Relaxed structures: P63/mmc Ti2AlC(0001) on P63mc AlN(10-10)

10 cells of Ti2AlC(0001) on 5 of AlN(10-10), with [14-50] along [2-423]; the film is strained by −0.1% and −4.3% in the plane and +1.3% along its normal. The learned potential PET-MAD placed the film on the substrate, for up to three pairs of terminations. DFT then relaxed up to 6 Å on each side of the interface, with the rest of the substrate held and the rest of the film rigid, and the same atoms of each slab alone.

The interface (90 Al, 20 C, 70 N and 40 Ti atoms), relaxed in r2SCAN+rVV10:
220
Lattice="-6.2031 4.9718 0 -3.1016 -9.9436 0 0 0 44.8" pbc="T T F"
N -6.205 -6.856 7.096
N -3.103 -6.856 7.096
N -6.205 -1.884 7.096
N -3.103 -1.884 7.096
N -6.205 3.088 7.096
Al -6.206 -5.106 7.292
Al -3.104 -5.106 7.292
Al -6.206 -0.134 7.292
Al -3.104 -0.134 7.292
Al -6.206 4.838 7.292
Al -4.653 -7.439 7.862
N -7.757 -4.367 7.925
N -4.655 -4.367 7.925
N -1.553 -4.367 7.925
Al -7.755 -2.468 7.862
Al -4.653 -2.468 7.862
Al -1.552 -2.468 7.862
N -4.655 0.605 7.925
N -1.553 0.605 7.925
Al -4.653 2.504 7.862
N -4.654 -6.879 9.735
N -7.755 -1.907 9.735
N -4.654 -1.907 9.735
N -1.552 -1.907 9.735
N -4.654 3.065 9.735
Al -7.755 -4.994 9.771
Al -4.654 -4.994 9.771
Al -7.755 -0.022 9.771
Al -4.654 -0.022 9.771
Al -1.552 -0.023 9.771
N -3.103 -9.357 10.621
Al -6.204 -7.454 10.617
Al -3.103 -7.454 10.617
N -6.205 -4.386 10.621
N -3.103 -4.386 10.621
Al -6.204 -2.482 10.617
Al -3.103 -2.482 10.617
N -6.205 0.586 10.621
N -3.103 0.586 10.621
Al -6.204 2.49 10.617
N -6.203 -6.878 12.416
N -3.102 -6.878 12.416
Al -6.203 -4.98 12.416
Al -3.102 -4.98 12.416
N -6.203 -1.906 12.416
N -3.102 -1.906 12.416
Al -6.203 -0.008 12.416
Al -3.102 -0.008 12.416
N -6.203 3.066 12.416
Al -6.203 4.963 12.416
Al -4.652 -7.466 13.311
N -7.754 -4.392 13.311
N -4.652 -4.392 13.311
N -1.551 -4.392 13.311
Al -7.754 -2.494 13.311
Al -4.652 -2.494 13.311
Al -1.551 -2.494 13.311
N -4.652 0.58 13.311
N -1.551 0.58 13.311
Al -4.652 2.478 13.311
N -4.652 -6.878 15.102
Al -7.754 -4.98 15.102
Al -4.652 -4.98 15.102
N -7.754 -1.906 15.102
N -4.652 -1.906 15.102
N -1.551 -1.906 15.102
Al -7.754 -0.008 15.102
Al -4.652 -0.008 15.102
Al -1.551 -0.008 15.102
N -4.652 3.066 15.102
N -3.102 -9.364 15.997
Al -3.102 -7.466 15.997
N -6.203 -4.392 15.997
N -3.102 -4.392 15.997
Al -6.203 -2.494 15.997
Al -3.102 -2.494 15.997
N -6.203 0.58 15.997
N -3.102 0.58 15.997
Al -6.203 2.478 15.997
Al -3.102 2.478 15.997
N -6.203 -6.878 17.788
N -3.102 -6.878 17.788
Al -6.203 -4.98 17.788
Al -3.102 -4.98 17.788
N -6.203 -1.906 17.788
N -3.102 -1.906 17.788
Al -6.203 -0.008 17.788
Al -3.102 -0.008 17.788
N -6.203 3.066 17.788
Al -6.203 4.963 17.788
Al -4.652 -7.466 18.683
N -7.754 -4.392 18.683
N -4.652 -4.392 18.683
N -1.551 -4.392 18.683
Al -7.754 -2.494 18.683
Al -4.652 -2.494 18.683
Al -1.551 -2.494 18.683
N -4.652 0.58 18.683
N -1.551 0.58 18.683
Al -4.652 2.478 18.683
N -4.657 -1.903 20.443
N -4.644 -6.876 20.468
Al -7.744 -4.978 20.489
Al -4.648 -4.981 20.505
N -7.75 -1.899 20.451
N -1.558 -1.901 20.457
Al -7.751 -0.005 20.498
Al -4.661 -0.004 20.492
Al -1.554 -0.001 20.496
N -4.645 3.07 20.461
Al -3.086 -7.47 21.344
Al -6.201 -2.491 21.326
Al -3.115 -2.497 21.325
Al -6.204 2.483 21.334
N -3.088 -9.361 21.387
N -6.2 -4.39 21.424
N -3.092 -4.396 21.431
N -6.209 0.591 21.423
N -3.118 0.587 21.394
Al -3.097 2.478 21.354
N -6.18 -6.882 23.13
N -3.045 -6.884 23.12
N -6.183 -1.851 23.064
N -3.176 -1.875 23.065
N -6.217 3.079 23.086
Al -9.283 -4.976 23.204
Al -3.147 0.015 23.219
Al -6.192 -5.009 23.256
Al -3.085 -4.993 23.264
Al -6.203 0.055 23.269
Al -4.601 -7.527 24.013
Al -7.662 -2.475 23.992
Al -4.683 -2.532 23.991
Al -1.638 -2.343 23.98
N -1.547 0.532 24.04
Al -4.669 2.552 24.043
N -7.747 -4.408 24.224
N -4.656 -4.435 24.186
N -1.55 -4.339 24.344
N -4.657 0.588 24.251
Ti -1.686 0.39 26.128
Ti -3.32 -4.532 26.16
Ti -6.062 -3.586 26.212
Ti -6.754 -0.622 26.199
Ti -8.192 -5.614 26.252
Ti -3.84 -1.568 26.349
Ti -4.5 1.36 26.305
Ti -2.706 -7.587 26.352
Ti -5.472 -6.567 26.376
Ti -1.083 -2.656 26.413
C -2.17 -5.904 27.378
C -4.936 -4.896 27.421
C -7.729 -3.922 27.428
C -5.56 -1.935 27.407
C -0.576 -0.941 27.42
C -3.35 0.072 27.435
C -6.158 0.99 27.443
C -4.344 -7.9 27.504
C -2.766 -2.944 27.458
C -4.011 3.035 27.515
Ti -3.187 -9.245 28.6
Ti -3.798 -6.209 28.616
Ti -6.596 -5.221 28.615
Ti -1.649 -4.289 28.614
Ti -4.433 -3.255 28.601
Ti -7.216 -2.256 28.59
Ti -2.231 -1.261 28.62
Ti -5.042 -0.302 28.601
Ti -2.878 1.7 28.645
Ti -5.67 2.697 28.63
Al -2.701 -7.579 30.902
Al -5.493 -6.585 30.902
Al -8.284 -5.591 30.902
Al -3.322 -4.596 30.902
Al -6.113 -3.602 30.902
Al -1.151 -2.607 30.902
Al -3.942 -1.613 30.902
Al -6.733 -0.619 30.902
Al -1.771 0.376 30.902
Al -4.562 1.37 30.902
Ti -3.209 -9.233 33.17
Ti -3.83 -6.25 33.17
Ti -6.621 -5.256 33.17
Ti -1.658 -4.261 33.17
Ti -4.45 -3.267 33.17
Ti -7.241 -2.273 33.17
Ti -2.279 -1.278 33.17
Ti -5.07 -0.284 33.17
Ti -2.899 1.705 33.17
Ti -5.691 2.699 33.17
C -4.338 -7.906 34.337
C -2.167 -5.917 34.337
C -4.959 -4.923 34.337
C -7.75 -3.928 34.337
C -2.788 -2.934 34.337
C -5.579 -1.94 34.337
C -0.617 -0.945 34.337
C -3.408 0.049 34.337
C -6.199 1.044 34.337
C -4.028 3.032 34.337
Ti -2.677 -7.574 35.513
Ti -5.469 -6.58 35.513
Ti -8.26 -5.586 35.513
Ti -3.297 -4.591 35.513
Ti -6.089 -3.597 35.513
Ti -1.126 -2.603 35.513
Ti -3.918 -1.608 35.513
Ti -6.709 -0.614 35.513
Ti -1.747 0.381 35.513
Ti -4.538 1.375 35.513
Al -3.179 -9.234 37.769
Al -3.799 -6.251 37.769
Al -6.591 -5.257 37.769
Al -1.628 -4.263 37.769
Al -4.42 -3.268 37.769
Al -7.211 -2.274 37.769
Al -2.249 -1.28 37.769
Al -5.04 -0.285 37.769
Al -2.869 1.704 37.769
Al -5.66 2.698 37.769

The strained slab of P63/mmc Ti2AlC(0001) alone (20 Al, 20 C and 40 Ti atoms), relaxed in r2SCAN+rVV10:
80
Lattice="-6.2031 4.9718 0 -3.1016 -9.9436 0 0 0 25.6" pbc="T T F"
Ti -2.628 -7.591 7.046
Ti -5.42 -6.596 7.046
Ti -8.211 -5.602 7.046
Ti -3.249 -4.608 7.046
Ti -6.04 -3.613 7.046
Ti -1.078 -2.619 7.046
Ti -3.869 -1.624 7.046
Ti -6.66 -0.63 7.046
Ti -1.698 0.364 7.046
Ti -4.489 1.359 7.046
C -4.29 -7.923 8.2
C -2.119 -5.934 8.2
C -4.911 -4.94 8.2
C -7.702 -3.946 8.2
C -2.74 -2.951 8.2
C -5.531 -1.957 8.2
C -0.568 -0.962 8.2
C -3.36 0.032 8.2
C -6.151 1.026 8.2
C -3.98 3.015 8.2
Ti -3.16 -9.249 9.381
Ti -3.78 -6.266 9.381
Ti -6.572 -5.272 9.381
Ti -1.609 -4.277 9.381
Ti -4.401 -3.283 9.381
Ti -7.192 -2.288 9.381
Ti -2.23 -1.294 9.381
Ti -5.021 -0.3 9.381
Ti -2.85 1.689 9.381
Ti -5.641 2.683 9.381
Al -2.676 -7.601 11.675
Al -5.468 -6.607 11.675
Al -8.259 -5.612 11.675
Al -3.297 -4.618 11.675
Al -6.088 -3.623 11.675
Al -1.126 -2.629 11.675
Al -3.917 -1.635 11.675
Al -6.708 -0.64 11.675
Al -1.746 0.354 11.675
Al -4.537 1.348 11.675
Ti -3.184 -9.255 13.943
Ti -3.805 -6.272 13.943
Ti -6.596 -5.277 13.943
Ti -1.633 -4.283 13.943
Ti -4.425 -3.289 13.943
Ti -7.216 -2.294 13.943
Ti -2.254 -1.3 13.943
Ti -5.045 -0.305 13.943
Ti -2.874 1.683 13.943
Ti -5.666 2.678 13.943
C -4.314 -7.927 15.11
C -2.142 -5.939 15.11
C -4.934 -4.944 15.11
C -7.725 -3.95 15.11
C -2.763 -2.956 15.11
C -5.554 -1.961 15.11
C -0.592 -0.967 15.11
C -3.383 0.028 15.11
C -6.174 1.022 15.11
C -4.003 3.011 15.11
Ti -2.652 -7.596 16.286
Ti -5.444 -6.602 16.286
Ti -8.235 -5.607 16.286
Ti -3.272 -4.613 16.286
Ti -6.064 -3.619 16.286
Ti -1.101 -2.624 16.286
Ti -3.893 -1.63 16.286
Ti -6.684 -0.635 16.286
Ti -1.722 0.359 16.286
Ti -4.513 1.353 16.286
Al -3.154 -9.256 18.542
Al -3.774 -6.273 18.542
Al -6.566 -5.279 18.542
Al -1.603 -4.284 18.542
Al -4.395 -3.29 18.542
Al -7.186 -2.295 18.542
Al -2.224 -1.301 18.542
Al -5.015 -0.307 18.542
Al -2.844 1.682 18.542
Al -5.635 2.676 18.542

The interface (90 Al, 20 C, 70 N and 40 Ti atoms), relaxed in r2SCAN+rVV10:
220
Lattice="-6.2031 4.9718 0 -3.1016 -9.9436 0 0 0 44.8" pbc="T T F"
N -6.205 -6.856 7.091
N -3.103 -6.856 7.091
N -6.205 -1.884 7.091
N -3.103 -1.884 7.091
N -6.205 3.088 7.091
Al -6.206 -5.106 7.287
Al -3.104 -5.106 7.287
Al -6.206 -0.134 7.287
Al -3.104 -0.134 7.287
Al -6.206 4.838 7.287
Al -4.653 -7.439 7.857
N -7.757 -4.367 7.921
N -4.655 -4.367 7.921
N -1.553 -4.367 7.921
Al -7.755 -2.468 7.857
Al -4.653 -2.468 7.857
Al -1.552 -2.468 7.857
N -4.655 0.605 7.921
N -1.553 0.605 7.921
Al -4.653 2.504 7.857
N -4.654 -6.879 9.731
N -7.755 -1.907 9.731
N -4.654 -1.907 9.731
N -1.552 -1.907 9.731
N -4.654 3.065 9.731
Al -7.755 -4.994 9.767
Al -4.654 -4.994 9.767
Al -7.755 -0.022 9.767
Al -4.654 -0.022 9.767
Al -1.552 -0.023 9.767
N -3.103 -9.357 10.617
Al -6.204 -7.454 10.613
Al -3.103 -7.454 10.613
N -6.205 -4.386 10.617
N -3.103 -4.386 10.617
Al -6.204 -2.482 10.613
Al -3.103 -2.482 10.613
N -6.205 0.586 10.617
N -3.103 0.586 10.617
Al -6.204 2.49 10.613
N -6.203 -6.878 12.411
N -3.102 -6.878 12.411
Al -6.203 -4.98 12.411
Al -3.102 -4.98 12.411
N -6.203 -1.906 12.411
N -3.102 -1.906 12.411
Al -6.203 -0.008 12.411
Al -3.102 -0.008 12.411
N -6.203 3.066 12.411
Al -6.203 4.963 12.411
Al -4.652 -7.466 13.307
N -7.754 -4.392 13.307
N -4.652 -4.392 13.307
N -1.551 -4.392 13.307
Al -7.754 -2.494 13.307
Al -4.652 -2.494 13.307
Al -1.551 -2.494 13.307
N -4.652 0.58 13.307
N -1.551 0.58 13.307
Al -4.652 2.478 13.307
N -4.652 -6.878 15.098
Al -7.754 -4.98 15.098
Al -4.652 -4.98 15.098
N -7.754 -1.906 15.098
N -4.652 -1.906 15.098
N -1.551 -1.906 15.098
Al -7.754 -0.008 15.098
Al -4.652 -0.008 15.098
Al -1.551 -0.008 15.098
N -4.652 3.066 15.098
N -3.102 -9.364 15.993
Al -3.102 -7.466 15.993
N -6.203 -4.392 15.993
N -3.102 -4.392 15.993
Al -6.203 -2.494 15.993
Al -3.102 -2.494 15.993
N -6.203 0.58 15.993
N -3.102 0.58 15.993
Al -6.203 2.478 15.993
Al -3.102 2.478 15.993
N -6.203 -6.878 17.784
N -3.102 -6.878 17.784
Al -6.203 -4.98 17.784
Al -3.102 -4.98 17.784
N -6.203 -1.906 17.784
N -3.102 -1.906 17.784
Al -6.203 -0.008 17.784
Al -3.102 -0.008 17.784
N -6.203 3.066 17.784
Al -6.203 4.963 17.784
Al -4.652 -7.466 18.679
N -7.754 -4.392 18.679
N -4.652 -4.392 18.679
N -1.551 -4.392 18.679
Al -7.754 -2.494 18.679
Al -4.652 -2.494 18.679
Al -1.551 -2.494 18.679
N -4.652 0.58 18.679
N -1.551 0.58 18.679
Al -4.652 2.478 18.679
N -4.65 -6.877 20.462
Al -7.754 -4.98 20.477
Al -4.651 -4.979 20.48
N -7.75 -1.902 20.466
N -4.649 -1.908 20.466
N -1.546 -1.906 20.464
Al -7.75 -0.004 20.48
Al -4.648 -0.011 20.48
Al -1.547 -0.008 20.484
N -4.648 3.066 20.454
Al -3.101 -7.47 21.346
Al -6.192 2.475 21.342
Al -3.101 2.466 21.339
N -3.097 -9.36 21.387
N -6.205 -4.391 21.384
N -3.1 -4.389 21.389
Al -6.2 -2.498 21.35
Al -3.096 -2.492 21.351
N -6.196 0.576 21.39
N -3.1 0.573 21.395
N -6.218 -6.887 23.106
N -3.089 -6.882 23.128
N -6.184 -1.911 23.143
N -3.105 -1.88 23.135
N -6.177 3.105 23.103
Al -9.29 -4.956 23.206
Al -6.214 -5.012 23.179
Al -3.078 -4.996 23.193
Al -6.195 -0.009 23.203
Al -3.11 0.018 23.222
Al -4.665 -7.417 24.046
Al -4.635 -2.572 24.021
Al -7.738 -2.512 24.025
Al -1.525 -2.425 23.993
N -4.654 -4.49 24.091
N -7.733 -4.399 24.116
N -1.541 -4.312 24.052
N -4.669 0.585 24.123
N -1.537 0.622 24.108
Al -4.658 2.484 24.051
Al -4.716 -5.022 25.99
Al -1.466 -4.211 25.971
Al -1.487 0.539 26.044
Al -7.74 -4.65 26.064
Al -4.654 0.432 26.077
Al -6.384 3.161 26.345
Al -6.322 -7.259 26.379
Al -2.337 -6.732 26.39
Al -3.496 -2.163 26.38
Al -6.004 -2.137 26.381
Ti -0.041 -0.023 28.436
Ti -3.855 -6.986 28.491
Ti -6.569 -5.909 28.549
Ti -4.377 -3.935 28.503
Ti -7.774 -0.079 28.504
Ti -2.864 0.96 28.476
Ti -5.582 1.924 28.536
Ti -7.211 -3.018 28.557
Ti -2.133 -2.03 28.571
Ti -4.964 -1.016 28.565
C -3.26 -5.333 29.631
C -2.674 -8.299 29.667
C -5.454 -7.307 29.693
C -6.034 -4.303 29.696
C -1.053 -3.368 29.693
C -3.84 -2.341 29.72
C -6.658 -1.36 29.701
C -1.686 -0.352 29.663
C -4.472 0.634 29.729
C -5.118 3.629 29.672
Ti -4.305 -8.644 30.83
Ti -2.142 -6.654 30.837
Ti -4.907 -5.646 30.841
Ti -7.724 -4.655 30.848
Ti -2.727 -3.694 30.844
Ti -5.523 -2.67 30.863
Ti -0.555 -1.682 30.85
Ti -3.332 -0.687 30.861
Ti -6.143 0.297 30.865
Ti -3.985 2.31 30.856
Al -3.809 -6.99 33.145
Al -6.6 -5.996 33.145
Al -1.637 -5.001 33.145
Al -4.429 -4.007 33.145
Al -7.22 -3.013 33.145
Al -2.258 -2.018 33.145
Al -5.049 -1.024 33.145
Al -0.087 -0.03 33.145
Al -2.878 0.965 33.145
Al -5.669 1.959 33.145
Ti -4.312 -8.648 35.418
Ti -2.141 -6.659 35.418
Ti -4.933 -5.665 35.418
Ti -7.724 -4.67 35.418
Ti -2.761 -3.676 35.418
Ti -5.553 -2.682 35.418
Ti -0.59 -1.687 35.418
Ti -3.382 -0.693 35.418
Ti -6.173 0.301 35.418
Ti -4.002 2.29 35.418
C -2.648 -8.317 36.582
C -5.44 -7.322 36.582
C -3.269 -5.333 36.582
C -6.06 -4.339 36.582
C -1.098 -3.345 36.582
C -3.889 -2.351 36.582
C -6.681 -1.356 36.582
C -1.718 -0.362 36.582
C -4.509 0.633 36.582
C -5.13 3.616 36.582
Ti -3.78 -6.991 37.763
Ti -6.572 -5.997 37.763
Ti -1.609 -5.002 37.763
Ti -4.401 -4.008 37.763
Ti -7.192 -3.014 37.763
Ti -2.229 -2.019 37.763
Ti -5.021 -1.025 37.763
Ti -0.058 -0.03 37.763
Ti -2.85 0.964 37.763
Ti -5.641 1.958 37.763

The strained slab of P63/mmc Ti2AlC(0001) alone (20 Al, 20 C and 40 Ti atoms), relaxed in r2SCAN+rVV10:
80
Lattice="-6.2031 4.9718 0 -3.1016 -9.9436 0 0 0 25.6" pbc="T T F"
Al -4.214 -8.688 7.052
Al -4.834 -5.706 7.052
Al -7.626 -4.711 7.052
Al -2.663 -3.717 7.052
Al -5.455 -2.722 7.052
Al -8.246 -1.728 7.052
Al -3.283 -0.734 7.052
Al -6.075 0.261 7.052
Al -3.904 2.25 7.052
Al -6.695 3.244 7.052
Ti -3.716 -7.032 9.3
Ti -6.507 -6.037 9.3
Ti -4.336 -4.049 9.3
Ti -7.128 -3.054 9.3
Ti -2.165 -2.06 9.3
Ti -4.957 -1.065 9.3
Ti -7.748 -0.071 9.3
Ti -2.786 0.923 9.3
Ti -5.577 1.918 9.3
Ti -6.197 4.901 9.3
C -5.375 -7.365 10.476
C -3.204 -5.376 10.476
C -5.995 -4.382 10.476
C -8.787 -3.387 10.476
C -3.824 -2.393 10.476
C -6.616 -1.399 10.476
C -1.653 -0.404 10.476
C -4.445 0.59 10.476
C -7.236 1.585 10.476
C -5.065 3.573 10.476
Ti -4.245 -8.692 11.635
Ti -4.866 -5.709 11.635
Ti -7.657 -4.715 11.635
Ti -2.695 -3.72 11.635
Ti -5.486 -2.726 11.635
Ti -8.277 -1.731 11.635
Ti -3.315 -0.737 11.635
Ti -6.106 0.257 11.635
Ti -3.935 2.246 11.635
Ti -6.727 3.24 11.635
Al -3.755 -7.037 13.926
Al -6.546 -6.043 13.926
Al -1.584 -5.049 13.926
Al -4.375 -4.054 13.926
Al -7.166 -3.06 13.926
Al -2.204 -2.066 13.926
Al -4.995 -1.071 13.926
Al -0.033 -0.077 13.926
Al -2.824 0.917 13.926
Al -5.616 1.912 13.926
Ti -4.258 -8.695 16.199
Ti -4.879 -5.712 16.199
Ti -7.67 -4.718 16.199
Ti -2.708 -3.723 16.199
Ti -5.499 -2.729 16.199
Ti -8.29 -1.735 16.199
Ti -3.328 -0.74 16.199
Ti -6.119 0.254 16.199
Ti -3.948 2.243 16.199
Ti -6.74 3.237 16.199
C -5.386 -7.37 17.363
C -3.215 -5.381 17.363
C -6.006 -4.386 17.363
C -8.798 -3.392 17.363
C -3.835 -2.398 17.363
C -6.627 -1.403 17.363
C -1.664 -0.409 17.363
C -4.456 0.585 17.363
C -7.247 1.58 17.363
C -5.076 3.568 17.363
Ti -3.727 -7.038 18.544
Ti -6.518 -6.044 18.544
Ti -4.347 -4.055 18.544
Ti -7.138 -3.061 18.544
Ti -2.176 -2.067 18.544
Ti -4.967 -1.072 18.544
Ti -7.759 -0.078 18.544
Ti -2.796 0.916 18.544
Ti -5.587 1.911 18.544
Ti -6.208 4.894 18.544
